Relaxed structures from a DFT study of a free-standing (100) film of 8 cation layers cut from rock salt (Fm-3m) MgO; 2×2 cell, with 2 × (O replaced by 2 F) on each face per 35 Å² cell

They can include metastable forms, forms that only their symmetry keeps from distorting, and reference structures, such as a clean host or a free molecule. Many lattices were held, and may come from another functional. Learned potentials proposed many of the starting structures, and made any amorphous part.

A film (8 F, 32 Mg and 28 O atoms), relaxed in r2SCAN+rVV10:
68
Lattice="5.9211 0 0 0 5.9211 0 0 0 32.9" pbc="T T F"
F 1.111 1.477 7.004
F 1.111 4.438 7.004
Mg 1.541 2.958 8.016
Mg 1.541 5.918 8.016
O 3.146 2.959 8.959
F 5.805 2.959 9.045
O 3.146 5.92 8.959
F 5.805 5.92 9.045
Mg 4.349 1.479 9.127
Mg 4.349 4.44 9.127
O 4.469 1.479 11.117
Mg 2.883 2.96 11.09
O 4.469 4.44 11.117
Mg 2.883 5.92 11.09
O 1.458 1.479 11.198
Mg 0.049 2.96 11.226
O 1.458 4.44 11.198
Mg 0.049 5.92 11.226
Mg 4.427 1.48 13.25
O 2.967 2.96 13.244
Mg 4.427 4.44 13.249
O 2.967 5.92 13.244
Mg 1.49 1.48 13.267
O 5.91 2.96 13.273
Mg 1.49 4.44 13.268
O 5.91 5.92 13.273
Mg 2.963 0 15.353
Mg 5.916 -0.001 15.354
O 1.482 1.48 15.352
O 4.437 1.48 15.356
Mg 2.963 2.96 15.354
Mg 5.916 2.96 15.355
O 1.482 4.44 15.353
O 4.437 4.44 15.354
O 0 0 17.447
O 2.96 0 17.449
Mg 1.48 1.477 17.444
O 0 2.96 17.449
Mg 4.44 4.444 17.445
Mg 4.44 1.477 17.453
O 2.96 2.96 17.45
Mg 1.48 4.444 17.452
O 1.48 1.472 19.537
Mg 0 2.96 19.535
Mg 2.96 2.96 19.535
O 4.441 4.449 19.537
Mg 0 0 19.553
Mg 2.96 0 19.553
O 4.441 1.471 19.551
O 1.48 4.449 19.551
Mg 1.48 1.549 21.581
O 2.96 2.96 21.607
O 5.921 2.96 21.607
Mg 4.44 4.371 21.581
O 0 0 21.682
O 2.96 0 21.682
Mg 4.44 1.537 21.713
Mg 1.48 4.384 21.713
Mg 0 0 23.674
Mg 2.96 -0.001 23.674
O 4.441 1.217 23.84
F 1.48 1.454 23.799
F 4.441 4.466 23.798
O 1.48 4.704 23.839
Mg 4.443 2.802 24.823
Mg 1.483 3.12 24.823
F 0.002 2.962 25.896
F 2.963 2.965 25.896

A film (8 F, 32 Mg and 28 O atoms), relaxed in r2SCAN+rVV10:
68
Lattice="5.9211 0 0 0 5.9211 0 0 0 32.8" pbc="T T F"
F 4.072 1.484 7.013
F 4.072 4.444 7.013
Mg 4.502 0.003 8.024
Mg 4.502 2.964 8.024
O 0.186 0.003 8.966
O 0.187 2.964 8.966
F 2.844 0.003 9.05
Mg 1.389 1.484 9.133
F 2.844 2.963 9.05
Mg 1.389 4.444 9.133
Mg 5.844 0.003 11.094
O 1.51 1.484 11.122
Mg 5.844 2.964 11.094
O 1.51 4.444 11.122
Mg 3.011 0.003 11.229
O 4.419 1.484 11.2
Mg 3.011 2.964 11.229
O 4.419 4.444 11.2
O 0.007 0.003 13.246
O 0.007 2.964 13.246
O 2.95 0.003 13.275
Mg 1.468 1.483 13.251
Mg 4.451 1.483 13.269
O 2.95 2.964 13.275
Mg 1.468 4.444 13.251
Mg 4.451 4.443 13.269
Mg 0.003 0.003 15.353
Mg 2.957 0.003 15.354
O 1.478 1.483 15.354
O 4.443 1.483 15.352
Mg 0.003 2.963 15.354
Mg 2.957 2.963 15.354
O 1.478 4.443 15.356
O 4.443 4.443 15.353
O 0.001 0.006 17.447
O 2.962 0.006 17.445
Mg 1.481 1.48 17.448
Mg 4.442 1.48 17.447
O 0.001 2.961 17.449
O 2.962 2.961 17.448
Mg 1.481 4.448 17.447
Mg 4.442 4.448 17.447
Mg 0.001 0.016 19.549
Mg 2.962 0.016 19.549
Mg 0.001 2.954 19.532
Mg 2.962 2.954 19.532
O 1.482 4.455 19.526
O 4.442 4.455 19.526
O 1.482 1.477 19.555
O 4.442 1.477 19.555
O 0.002 2.986 21.6
O 2.962 2.986 21.6
Mg 1.482 4.394 21.572
Mg 4.443 4.394 21.572
Mg 1.482 1.561 21.706
Mg 4.443 1.561 21.706
O 0.002 5.896 21.679
O 2.963 5.896 21.679
Mg 0.002 0.095 23.667
Mg 2.963 0.095 23.667
F 1.483 4.561 23.75
F 4.444 4.56 23.749
O 1.483 1.297 23.835
O 4.443 1.297 23.835
Mg 1.486 2.903 24.776
Mg 4.446 2.903 24.776
F 0.006 3.334 25.787
F 2.966 3.334 25.787

A film (8 F, 32 Mg and 28 O atoms), relaxed in r2SCAN+rVV10:
68
Lattice="5.9211 0 0 0 5.9211 0 0 0 33" pbc="T T F"
F 1.483 4.442 7
F 4.443 4.441 7
Mg 0.003 4.284 8.074
Mg 2.963 4.603 8.073
F 0.004 0.029 9.098
O 2.964 0.266 9.059
O 0.004 2.701 9.061
F 2.964 2.939 9.101
Mg 1.484 1.484 9.224
Mg 4.445 1.484 9.225
O 1.484 1.483 11.218
O 4.444 1.483 11.218
Mg 0.004 3.02 11.187
Mg 2.964 5.868 11.187
Mg 2.964 3.033 11.319
O 1.484 4.444 11.294
O 4.445 4.444 11.293
Mg 0.004 5.855 11.319
O 2.964 0.011 13.349
Mg 1.483 1.483 13.347
Mg 4.444 1.483 13.348
O 0.003 2.955 13.349
O 0.003 0.011 13.363
O 2.964 2.955 13.363
Mg 1.483 4.443 13.366
Mg 4.444 4.443 13.365
Mg 2.963 0.006 15.447
Mg 0.003 2.96 15.448
Mg 0.003 0.006 15.455
O 1.483 1.483 15.452
O 4.444 1.483 15.453
Mg 2.964 2.96 15.456
O 1.483 4.444 15.452
O 4.444 4.444 15.451
O 0.003 0.003 17.547
O 2.964 0.003 17.546
Mg 1.483 1.48 17.544
O 0.003 2.964 17.547
O 2.964 2.964 17.549
Mg 4.444 4.448 17.543
Mg 4.444 1.48 17.552
Mg 1.483 4.448 17.551
O 1.484 1.476 19.636
Mg 0.004 2.964 19.633
Mg 2.964 2.965 19.634
O 4.445 4.453 19.636
Mg 0.004 0.004 19.652
Mg 2.964 0.004 19.652
O 4.445 1.476 19.65
O 1.484 4.453 19.65
Mg 1.485 1.555 21.68
O 0.005 2.965 21.706
O 2.965 2.965 21.706
Mg 4.446 4.376 21.68
O 0.005 0.005 21.781
O 2.965 0.005 21.781
Mg 4.445 1.542 21.812
Mg 1.485 4.389 21.812
Mg 0.005 0.006 23.775
Mg 2.966 0.005 23.774
O 4.446 1.224 23.94
F 1.486 1.461 23.901
F 4.447 4.472 23.899
O 1.485 4.709 23.939
Mg 4.45 2.808 24.926
Mg 1.49 3.127 24.927
F 0.009 2.967 26
F 2.971 2.974 26
